Relaxed point defects in Ba8ZrTi7O24 (I4mm)

Each is one defect in a periodic cell, named by the atoms that it adds and removes. Nearby atoms may have rearranged, and its site needn't be the most stable one. Unless it was free, the lattice is the bulk crystal's, which may come from another functional.

La in place of one Ba atom (Ba15LaO48Ti14Zr2, charge +1), relaxed in r2SCAN:
80
Lattice="4.0049 -4.0049 8.2191 -4.0049 4.0049 8.2191 -8.0097 -8.0097 0" pbc="T T T"
O -6.045 -7.96 2
Zr -4.013 -4.009 2.042
O 0.001 -1.932 2
Ti -7.929 -8.052 2.107
O -7.953 -7.945 3.988
O -4.086 -7.938 3.992
O -7.939 -4.085 3.999
Ba -6.014 -10.004 4.111
O -4.11 -4.11 4.088
Ba -1.966 -1.988 4.106
Ba -1.983 1.982 4.115
La -5.991 -6.047 4.308
O -6.034 -7.97 5.996
O -7.963 -6.059 6.011
O -4.094 -6.062 6.027
O -6.054 -4.117 6.027
O -2.046 -4.037 6.07
O -4.024 -2.053 6.073
O -0.005 -2.027 6.077
O -1.992 -0.02 6.074
Ti -8.01 -7.978 6.188
Ti -3.963 -7.983 6.222
Ti -7.967 -3.952 6.222
Ti -3.942 -3.951 6.172
Ti 0.068 -3.951 6.223
Ti -3.985 0.056 6.222
O -7.994 -7.999 8.056
O -4.022 -8.008 8.053
O -8.008 -4.022 8.059
O -4.028 -4.018 8.066
O -0.012 -4.008 8.057
O -4.005 -0.01 8.053
Ba -5.964 -10.033 8.193
Ba -10.034 -5.97 8.195
Ba -5.964 -5.977 8.217
Ba -2.023 -5.966 8.189
Ba -5.963 -2.026 8.191
Ba -2.023 -2.028 8.193
O -3.985 -9.986 10.216
O -5.93 -8 10.202
O -2.079 -8.002 10.165
O -4.017 -5.962 10.227
O -8.035 -5.924 10.206
O -0.02 -5.933 10.191
O -6.057 -3.982 10.225
O -2.059 -3.99 10.201
O 1.973 -3.982 10.211
O -8.064 -2.062 10.187
O -0.023 -2.065 10.171
O -4.017 -1.967 10.207
O -5.944 0.024 10.186
O -2.077 0.022 10.166
Zr -8.006 -8.006 10.275
Ti -3.94 -4.07 10.338
Ti -3.984 -8.101 10.366
Ti -7.96 -3.987 10.354
Ti 0.074 -4.001 10.355
Ti -4.001 -0.076 10.358
O -4.008 -4.003 12.216
O 0.002 -4.008 12.205
O -4.004 -0.004 12.208
Ba -5.971 -5.991 12.326
Ba -2.003 -5.994 12.331
Ba -5.98 -2.02 12.334
Ba -1.998 -2.019 12.333
O -0.008 -0.009 12.324
O -6.026 -8.04 14.299
O -4.004 -6.064 14.294
O -8.029 -6.029 14.301
O -6.039 -4.019 14.29
O -2.023 -4.028 14.299
O -4.016 -2.053 14.306
O -0.007 -2.056 14.318
O -2.046 -0.022 14.316
Ti -7.944 -7.953 14.387
Ti -3.959 -3.937 14.406
O -8.007 -7.999 16.292
O -4.008 -4.014 16.276
Ba -6.019 -6.026 16.404
Ba -1.951 -1.959 16.422

La in place of one Ba atom (Ba15LaO48Ti14Zr2, charge +1), loosely relaxed in HSE06:
80
Lattice="4.0049 -4.0049 8.2191 -4.0049 4.0049 8.2191 -8.0097 -8.0097 0" pbc="T T T"
O -6.059 -7.964 1.992
Zr -4.017 -4.012 2.047
O -0.005 -1.917 1.997
Ti -7.913 -8.058 2.137
O -7.964 -7.953 3.977
O -4.083 -7.947 3.981
O -7.947 -4.086 3.984
Ba -6.007 -10.007 4.116
O -4.115 -4.114 4.079
Ba -6.001 -1.991 4.12
Ba -1.963 -1.99 4.109
Ba -1.984 1.984 4.123
La -5.981 -6.044 4.366
O -6.051 -7.974 5.987
O -7.962 -6.076 5.997
O -4.101 -6.077 6.018
O -6.067 -4.128 6.016
O -2.056 -4.038 6.062
O -4.027 -2.062 6.064
O -0.008 -2.031 6.075
O -1.999 -0.024 6.075
Ti -7.999 -7.973 6.208
Ti -3.941 -7.981 6.23
Ti -7.961 -3.94 6.228
Ti -3.928 -3.934 6.172
Ti 0.082 -3.938 6.232
Ti -3.966 0.071 6.233
O -7.991 -7.998 8.047
O -4.026 -8.01 8.03
O -8.006 -4.03 8.035
O -4.032 -4.018 8.033
O -0.013 -4.008 8.035
O -4.005 -0.01 8.033
Ba -5.959 -10.031 8.201
Ba -10.032 -5.962 8.209
Ba -5.957 -5.972 8.229
Ba -2.022 -5.958 8.198
Ba -5.957 -2.026 8.198
Ba -2.022 -2.031 8.2
Ba -5.949 2.052 8.214
O -3.997 -9.981 10.203
O -5.931 -7.995 10.2
O -2.086 -7.987 10.15
O -8.04 -5.923 10.203
O -4.022 -5.945 10.229
O -0.024 -5.932 10.188
O -6.067 -3.98 10.233
O -2.074 -3.983 10.203
O 1.961 -3.98 10.212
O -8.06 -2.066 10.175
O -0.025 -2.065 10.165
O -4.02 -1.956 10.208
O -5.947 0.026 10.188
O -2.08 0.027 10.161
Zr -8.006 -8.005 10.283
Ti -3.985 -8.118 10.379
Ti -3.928 -4.079 10.369
Ti -7.946 -3.986 10.373
Ti 0.087 -4 10.37
Ti -4.003 -0.089 10.375
O -4.009 -4.001 12.209
O 0.002 -4.007 12.189
O -4.003 -0.005 12.194
Ba -5.968 -5.997 12.331
Ba -5.981 -2.017 12.345
Ba -1.989 -2.016 12.339
O -0.011 -0.012 12.308
O -6.035 -8.045 14.294
O -4.003 -6.076 14.29
O -8.033 -6.037 14.295
O -6.048 -4.022 14.291
O -2.035 -4.029 14.3
O -4.018 -2.065 14.306
O -0.01 -2.069 14.312
O -2.06 -0.023 14.31
Ti -7.93 -7.937 14.394
Ti -3.936 -3.921 14.426
O -8.012 -7.999 16.255
O -4.008 -4.018 16.271
Ba -6.014 -6.027 16.412

La in place of one Ba atom (Ba15LaO48Ti14Zr2, atomic moments summing to 0.9 μB), loosely relaxed in HSE06:
80
Lattice="4.0049 -4.0049 8.2191 -4.0049 4.0049 8.2191 -8.0097 -8.0097 0" pbc="T T T"
O -6.049 -7.967 1.983
Zr -4.02 -4.014 2.042
O -0.002 -1.922 1.997
Ti -7.905 -8.059 2.128
O -7.95 -7.94 3.971
O -4.075 -7.932 3.968
O -7.934 -4.073 3.965
Ba -6.002 -10 4.132
Ba -9.982 -6.021 4.138
O -4.093 -4.081 4.07
Ba -6.014 -2.005 4.131
Ba -1.97 -1.995 4.121
La -5.99 -6.033 4.412
O -6.012 -7.935 5.989
O -7.93 -6.01 5.992
O -4.08 -6.023 6.018
O -6.028 -4.081 6.014
O -2.028 -4.015 6.071
O -4.012 -2.027 6.074
O 0.014 -1.965 6.074
O -1.961 0.007 6.075
Ti -3.973 -8.039 6.232
Ti -8.023 -3.985 6.232
Ti -3.964 -3.97 6.179
Ti 0.028 -4.027 6.23
Ti -4.014 0.013 6.23
Ti -0.027 -0.034 6.203
O -4.023 -7.996 8.045
O -8 -4.023 8.044
O -4.028 -4.009 8.047
O -0.008 -4.004 8.045
O -4.007 0 8.048
O -7.988 -7.989 8.057
Ba -5.97 -10.039 8.182
Ba -10.032 -5.976 8.185
Ba -5.967 -5.975 8.204
Ba -2.042 -5.977 8.18
Ba -5.981 -2.043 8.18
Ba -2.027 -2.039 8.19
Ba -5.966 2.032 8.212
O -2.084 -7.992 10.143
O -3.995 -9.985 10.199
O -5.929 -7.994 10.198
O -8.035 -5.92 10.2
O -4.022 -5.947 10.224
O -0.029 -5.929 10.185
O -6.058 -3.98 10.226
O -2.07 -3.986 10.201
O 1.966 -3.982 10.212
O -8.055 -2.064 10.162
O -0.021 -2.064 10.169
O -4.023 -1.961 10.204
O -5.947 0.024 10.184
O -2.08 0.026 10.163
Zr -8.007 -8.004 10.275
Ti -3.984 -8.123 10.363
Ti -3.933 -4.086 10.363
Ti -7.946 -3.984 10.367
Ti 0.089 -4 10.363
Ti -4.005 -0.091 10.361
O -4.008 -3.995 12.204
O 0.002 -4 12.189
O -4.001 0 12.189
Ba -1.999 -2.026 12.333
O -0.003 0 12.31
Ba -5.979 -6.006 12.356
Ba -6.001 -2.024 12.353
O -5.969 -8.024 14.295
O -8.018 -5.965 14.299
O -3.994 -6.027 14.289
O -6.028 -3.998 14.291
O -2.02 -4.005 14.301
O -4.001 -2.02 14.303
O 0.001 -2.004 14.317
O -2.007 -0.005 14.316
Ti -3.967 -3.98 14.421
Ti -0.022 -0.039 14.398
O -8.006 -7.995 16.276
O -4.005 -4.004 16.272
Ba -6.025 -6.043 16.385

One O vacancy (Ba16O47Ti14Zr2, charge +2), loosely relaxed in HSE06:
79
Lattice="4.0049 -4.0049 8.2191 -4.0049 4.0049 8.2191 -8.0097 -8.0097 0" pbc="T T T"
Zr -3.999 -4.019 2.068
Ti -0.008 -0.009 2.138
O -7.985 -7.99 3.958
Ba -6.025 -6.028 4.124
O -4.023 -4.044 4.097
Ba -1.988 -1.989 4.133
Ba -2.005 1.97 4.101
Ba -1.961 -6.009 4.157
Ba 1.965 -2.001 4.156
Ti -8.011 -4.009 5.832
O -6.003 -8.001 6.115
O -4.002 -6.028 6.127
O -1.992 -4.003 6.1
O -4.003 -1.997 6.086
O 0.002 -1.978 6.094
O -1.982 0.007 6.078
Ti -3.999 -8.02 6.239
O -8.002 -5.958 6.156
O -9.911 -3.998 6.184
O -6.078 -4 6.183
Ti -3.986 -4.004 6.198
O -8 -2.039 6.155
Ti -3.997 -0.008 6.23
Ti -0.005 -0.02 6.247
Ti -0.015 -4.014 6.252
O -4.001 -3.999 8.046
O 0.002 -4.003 8.041
O -4.002 0.002 8.024
O -4.003 -8.008 8.139
O -0.003 0.001 8.069
Ba -5.954 -5.984 8.167
Ba -2.017 -5.963 8.201
Ba 2.02 -2.051 8.201
Ba -5.93 -2.005 8.183
Ba -2.034 -2.032 8.215
Ba -5.973 2.03 8.215
Ba -2.072 2.007 8.179
Ti -4.003 -8.008 10.147
O -8.01 -5.88 10.087
O -8.003 -2.129 10.085
O -4 -9.998 10.199
O -5.93 -8.004 10.194
O -2.076 -8.018 10.195
O -4.005 -6.023 10.201
O 0.002 -5.945 10.187
O -9.964 -4.001 10.172
O -6.05 -4.009 10.171
O -2.021 -4.009 10.212
O 2.024 -4.002 10.212
O 0.002 -2.064 10.188
O -4.005 -2.023 10.221
O -5.93 -0.01 10.184
O -2.074 0.009 10.184
O -4 2.022 10.219
Zr -8.011 -7.996 10.287
Ti -3.993 -3.991 10.359
Ti 0.002 -4.005 10.373
Ti -4.002 0.004 10.396
Ti -8.007 -4.005 10.514
O -4.002 -8.01 12.25
O -4.025 -4.022 12.179
O 0.002 -4.003 12.183
O -4.002 0.002 12.202
O -7.984 -7.965 12.316
Ba -5.984 -5.988 12.344
Ba -1.994 -5.976 12.32
O -8.007 -4.003 12.292
Ba -2.014 -2.016 12.35
O -8.006 -5.968 14.345
O -6.009 -4.007 14.335
O -2.02 -4.005 14.298
O -3.999 -2.015 14.314
O 0.007 -1.996 14.303
O -1.991 0.003 14.318
Ti -0.049 -0.022 14.414
Ti -3.986 -3.999 14.467
O -3.997 -4.004 16.288
O 0.003 -0.002 16.264
Ba -6.057 -6.034 16.384

One O vacancy (Ba16O47Ti14Zr2, charge +1, atomic moments summing to 0.9 μB), loosely relaxed in HSE06:
79
Lattice="4.0049 -4.0049 8.2191 -4.0049 4.0049 8.2191 -8.0097 -8.0097 0" pbc="T T T"
Zr -4.003 -4.023 2.06
Ti -0.006 0.006 2.116
O -7.983 -7.98 3.943
Ba -6.028 -6.024 4.133
O -4.04 -4.044 4.094
Ba -1.998 -1.971 4.133
Ba -2.005 1.971 4.103
Ba -1.967 -6.019 4.162
Ba 1.975 -1.986 4.164
Ti -8.008 -4.005 5.828
O -3.998 -9.96 6.131
O -5.993 -7.992 6.117
O -4.011 -6.041 6.132
O -2.08 -4.001 6.099
O -8.008 -2.053 6.147
O -4.012 -1.985 6.085
O -0.001 -1.902 6.084
O -1.996 0.018 6.075
Ti -3.994 -8.018 6.232
O -8.007 -5.947 6.15
O -9.904 -3.999 6.192
O -6.106 -4.002 6.192
Ti -3.948 -3.998 6.198
Ti 0.001 -4.005 6.234
Ti -3.996 -0.012 6.231
Ti -0.009 -0.033 6.244
O -4.002 0.002 8.035
Ba -5.957 -5.979 8.144
O -4.011 -3.997 8.075
O 0.002 -4.004 8.087
O -0.007 0.008 8.085
O -4.003 -8.009 8.168
Ba -2.009 -5.958 8.186
Ba 2.017 -2.053 8.186
Ba -5.933 -2.007 8.17
Ba -2.027 -2.033 8.209
Ba -2.069 2.006 8.169
Ti -4.002 -7.999 10.128
O -8.011 -5.884 10.099
O -8.005 -2.127 10.095
O -3.997 -10.008 10.192
O -5.931 -8.008 10.196
O -2.074 -8.019 10.197
O -4.009 -6.025 10.194
O 0.003 -5.95 10.193
O -9.955 -4.003 10.171
O -6.064 -4.011 10.171
O -2.029 -4.01 10.211
O 2.029 -4.004 10.21
O 0.001 -2.061 10.194
O -4.008 -2.02 10.231
O -5.927 -0.011 10.203
O -2.078 0.004 10.204
O -3.998 2.008 10.23
Zr -8.006 -7.993 10.28
Ti -3.987 -3.99 10.337
Ti 0.008 -4.005 10.339
Ti -4.001 0.013 10.401
Ti -8.005 -4.005 10.516
O -4.003 -8.011 12.243
O -4.027 -4.033 12.165
O 0.002 -4.004 12.165
O -4.002 0.002 12.228
O -7.97 -7.965 12.314
Ba -1.992 -5.976 12.322
O -8.008 -4.002 12.298
Ba -5.98 -5.988 12.351
Ba -2 -2.031 12.35
O -6.03 -4.015 14.338
O -2.006 -4.018 14.295
O -4 -2.101 14.303
O 0.014 -2.003 14.303
O -1.922 -0.001 14.317
Ti -0.058 -0.032 14.415
Ti -3.975 -3.974 14.462
O -7.999 -8.016 16.293
O -3.994 -4.011 16.301
Ba -6.051 -6.036 16.365
Ba -1.97 -1.973 16.428
